Relaxed structures: Nb3Br8

One point defect at a time was put into a sheet of Nb3Br8: Br vacancy (site 2 of 4); Br vacancy (site 3 of 4); Nb vacancy. The perfect cell has 33 atoms. Its lattice was held, and the atoms relaxed.

A sheet of Nb3Br8, relaxed in r2SCAN:
33
Lattice="0 12.3441 0 -10.6903 -6.172 0 0 0 16.7904" pbc="T T F"
Br -3.563 -2.057 6.518
Br -7.127 4.115 6.518
Br 0 4.115 6.518
Br -8.931 -5.157 7.083
Br -7.127 -2.031 7.083
Br -8.886 1.016 7.083
Br -5.368 1.016 7.083
Br -1.759 1.016 7.083
Br -3.563 4.141 7.083
Br -5.322 7.188 7.083
Br -1.804 7.188 7.083
Br 0 10.313 7.083
Nb -9.256 -2.886 8.507
Nb -4.998 -2.886 8.507
Nb -3.563 -0.401 8.507
Nb -8.562 3.286 8.507
Nb -5.692 3.286 8.507
Nb -1.435 3.286 8.507
Nb -7.127 5.771 8.507
Nb 0 5.771 8.507
Nb -2.129 9.458 8.507
Br -7.127 -4.115 9.918
Br -3.563 2.057 9.918
Br 0 8.229 9.918
Br -8.924 -1.038 10.269
Br -5.329 -1.038 10.269
Br -1.798 -1.038 10.269
Br -7.127 2.076 10.269
Br 0 2.076 10.269
Br -8.893 5.134 10.269
Br -5.361 5.134 10.269
Br -1.766 5.134 10.269
Br -3.563 8.248 10.269

A sheet of Nb3Br8, relaxed in PBEsol:
33
Lattice="0 12.1701 0 -10.5396 -6.0851 0 0 0 16.7904" pbc="T T F"
Br -3.513 -2.028 6.555
Br -7.026 4.057 6.555
Br 0 4.057 6.555
Br -8.814 -5.089 7.092
Br -7.026 -1.992 7.092
Br -8.752 0.996 7.092
Br -5.301 0.996 7.092
Br -1.725 0.996 7.092
Br -3.513 4.093 7.092
Br -5.238 7.081 7.092
Br -1.788 7.081 7.092
Br 0 10.178 7.092
Nb -9.107 -2.855 8.507
Nb -4.946 -2.855 8.507
Nb -3.513 -0.374 8.507
Nb -8.459 3.23 8.507
Nb -5.594 3.23 8.507
Nb -1.432 3.23 8.507
Nb -7.026 5.711 8.507
Nb 0 5.711 8.507
Nb -2.081 9.315 8.507
Br -7.026 -4.057 9.894
Br -3.513 2.028 9.894
Br 0 8.113 9.894
Br -8.794 -1.021 10.256
Br -5.259 -1.021 10.256
Br -1.768 -1.021 10.256
Br -7.026 2.041 10.256
Br 0 2.041 10.256
Br -8.772 5.064 10.256
Br -5.281 5.064 10.256
Br -1.745 5.064 10.256
Br -3.513 8.126 10.256

A neutral Br vacancy (site 2 of 4) in a sheet of Nb3Br8, 33-atom cell, relaxed in r2SCAN:
32
Lattice="0 12.3441 0 -10.6903 -6.172 0 0 0 16.7904" pbc="T T F"
Br -3.492 -2.016 6.468
Br -7.127 4.033 6.468
Br -0.071 4.156 6.468
Br -8.897 0.986 7.069
Br -5.356 0.986 7.069
Br -1.739 1.04 7.069
Br -10.659 4.146 7.069
Br -3.595 4.146 7.069
Br -1.824 7.212 7.069
Br -8.898 -5.137 7.169
Br -7.127 -2.069 7.169
Br -5.356 7.207 7.169
Nb -9.378 -2.815 8.475
Nb -4.876 -2.815 8.475
Nb -3.513 -0.385 8.497
Nb -8.55 3.235 8.497
Nb -5.704 3.235 8.497
Nb -1.473 3.323 8.497
Nb -7.127 5.63 8.475
Nb -0.051 5.787 8.497
Nb -2.09 9.495 8.497
Br -3.563 2.057 9.923
Br 0 8.229 9.923
Br -10.677 -4.077 10.273
Br -8.934 -1.059 10.273
Br -5.319 -1.059 10.273
Br -1.77 -1.022 10.292
Br -7.127 2.044 10.292
Br -8.869 5.136 10.273
Br -5.384 5.136 10.273
Br -1.793 5.15 10.292
Br -3.577 8.267 10.273

A neutral Br vacancy (site 2 of 4) in a sheet of Nb3Br8, 33-atom cell, relaxed in PBEsol:
32
Lattice="0 12.1701 0 -10.5396 -6.0851 0 0 0 16.7904" pbc="T T F"
Br -3.496 -2.018 6.549
Br -7.026 4.037 6.549
Br -0.017 4.067 6.549
Br -8.78 -5.069 7.053
Br -7.026 -2.031 7.053
Br -8.748 0.997 7.119
Br -5.304 0.997 7.119
Br -1.725 0.993 7.119
Br -3.511 4.095 7.119
Br -5.273 7.101 7.053
Br -1.789 7.078 7.119
Br -0.003 10.18 7.119
Nb -9.095 -2.863 8.464
Nb -4.958 -2.863 8.464
Nb -10.538 -0.384 8.526
Nb -3.514 -0.384 8.526
Nb -8.451 3.235 8.526
Nb -5.602 3.235 8.526
Nb -1.424 3.233 8.526
Nb -7.026 5.725 8.464
Nb -2.09 9.318 8.526
Br -3.513 2.028 9.917
Br 0 8.113 9.917
Br -10.467 -4.082 10.218
Br -8.724 -1.064 10.218
Br -5.329 -1.064 10.218
Br -8.769 5.147 10.218
Br -5.284 5.147 10.218
Br -3.586 8.088 10.218
Br -1.802 -1.04 10.297
Br -7.026 2.08 10.297
Br -1.712 5.045 10.297

A neutral Br vacancy (site 3 of 4) in a sheet of Nb3Br8, 33-atom cell, relaxed in r2SCAN:
32
Lattice="0 12.3441 0 -10.6903 -6.172 0 0 0 16.7904" pbc="T T F"
Br -3.543 -2.046 6.461
Br -7.083 4.068 6.526
Br -0.019 4.177 6.526
Br -7.222 -2.142 6.972
Br -5.466 7.161 6.972
Br -8.882 1.02 7.118
Br -5.35 0.997 7.059
Br -1.668 1.038 7.104
Br -3.558 4.142 7.118
Br -10.626 4.208 7.104
Br -1.812 7.212 7.059
Nb -4.998 -2.885 8.432
Nb -3.554 -0.41 8.473
Nb -8.52 3.273 8.535
Nb -1.426 3.33 8.535
Nb -2.133 9.471 8.473
Nb -9.308 -2.717 8.553
Nb -5.667 3.236 8.553
Nb -7.007 5.642 8.553
Nb -0.031 5.818 8.553
Br -7.152 -4.129 9.801
Br -3.541 2.02 9.933
Br -0.021 8.268 9.933
Br -5.36 -1.06 10.194
Br -3.598 8.232 10.194
Br -10.656 -4.072 10.282
Br -1.827 -1.055 10.273
Br -7.126 2.054 10.335
Br -1.784 5.146 10.335
Br -8.854 5.152 10.282
Br -8.972 -0.989 10.374
Br -5.342 5.068 10.374

A neutral Br vacancy (site 3 of 4) in a sheet of Nb3Br8, 33-atom cell, relaxed in PBEsol:
32
Lattice="0 12.1701 0 -10.5396 -6.0851 0 0 0 16.7904" pbc="T T F"
Br -3.497 -2.019 6.5
Br -6.987 4.021 6.564
Br -0.011 4.109 6.564
Br -7.113 -2.104 6.991
Br -5.378 7.062 6.991
Br -8.747 1.003 7.122
Br -5.29 0.986 7.07
Br -1.648 1.01 7.11
Br -3.505 4.093 7.122
Br -10.489 4.153 7.11
Br -1.791 7.095 7.07
Nb -4.944 -2.854 8.439
Nb -3.506 -0.384 8.474
Nb -8.426 3.226 8.531
Nb -5.572 3.189 8.544
Nb -1.419 3.26 8.531
Nb -0.025 5.75 8.544
Nb -2.086 9.326 8.474
Nb -9.15 -2.71 8.552
Nb -6.922 5.602 8.552
Br -7.043 -4.067 9.798
Br -3.49 1.996 9.905
Br -0.016 8.15 9.905
Br -5.283 -1.041 10.192
Br -3.543 8.115 10.192
Br -10.505 -4.02 10.275
Br -8.841 -0.984 10.349
Br -1.802 -1.04 10.264
Br -7.028 2.027 10.312
Br -5.273 5.005 10.349
Br -8.734 5.082 10.275
Br -1.758 5.07 10.312

A neutral Nb vacancy in a sheet of Nb3Br8, 33-atom cell, relaxed in r2SCAN:
32
Lattice="0 12.3441 0 -10.6903 -6.172 0 0 0 16.7904" pbc="T T F"
Br -3.643 -1.999 6.525
Br -7.047 4.173 6.525
Br 0 4.296 6.827
Br -8.827 1.249 6.888
Br -1.864 7.421 6.888
Br -5.367 1.019 7.082
Br -5.323 7.191 7.082
Br 0 10.454 7.069
Br -7.178 -2.04 7.158
Br -1.773 1.007 7.167
Br -3.513 4.132 7.158
Br -8.918 7.179 7.167
Nb -8.601 3.233 8.398
Nb -2.089 9.405 8.398
Nb -5.051 -2.897 8.501
Nb -3.609 -0.382 8.533
Nb -5.639 3.275 8.501
Nb -7.081 5.79 8.533
Nb -9.313 -2.97 8.661
Nb -1.378 3.202 8.661
Br 0 8.308 9.781
Br -3.598 1.999 9.985
Br -7.092 8.171 9.985
Br -7.163 2.014 10.133
Br -3.527 8.186 10.133
Br -8.955 -1.12 10.241
Br -8.888 5.094 10.204
Br -1.736 5.052 10.241
Br -1.802 11.266 10.204
Br -5.359 -1.071 10.253
Br -5.332 5.101 10.253
Br 0 1.923 10.402

A neutral Nb vacancy in a sheet of Nb3Br8, 33-atom cell, relaxed in PBEsol:
32
Lattice="0 12.1701 0 -10.5396 -6.0851 0 0 0 16.7904" pbc="T T F"
Br -3.589 -1.977 6.555
Br -6.95 4.108 6.555
Br -8.704 1.203 6.894
Br 0 4.263 6.866
Br -1.836 7.288 6.894
Br -5.305 1.001 7.088
Br -5.235 7.087 7.088
Br 0 10.315 7.083
Br -7.088 -1.994 7.167
Br -1.737 0.995 7.177
Br -3.452 4.091 7.167
Br -8.802 7.08 7.177
Nb -8.489 3.181 8.401
Nb -2.051 9.266 8.401
Nb -4.989 -2.864 8.504
Nb -3.564 -0.364 8.531
Nb -5.55 3.221 8.504
Nb -6.976 5.721 8.531
Nb -9.144 -2.923 8.655
Nb -1.395 3.162 8.655
Br 0 8.165 9.76
Br -3.546 1.978 9.958
Br -6.993 8.063 9.958
Br -7.063 1.975 10.128
Br -3.477 8.06 10.128
Br -8.826 -1.092 10.237
Br -5.293 -1.049 10.246
Br -8.771 5.023 10.193
Br -5.246 5.036 10.246
Br -1.714 4.993 10.237
Br -1.768 11.108 10.193
Br 0 1.882 10.353
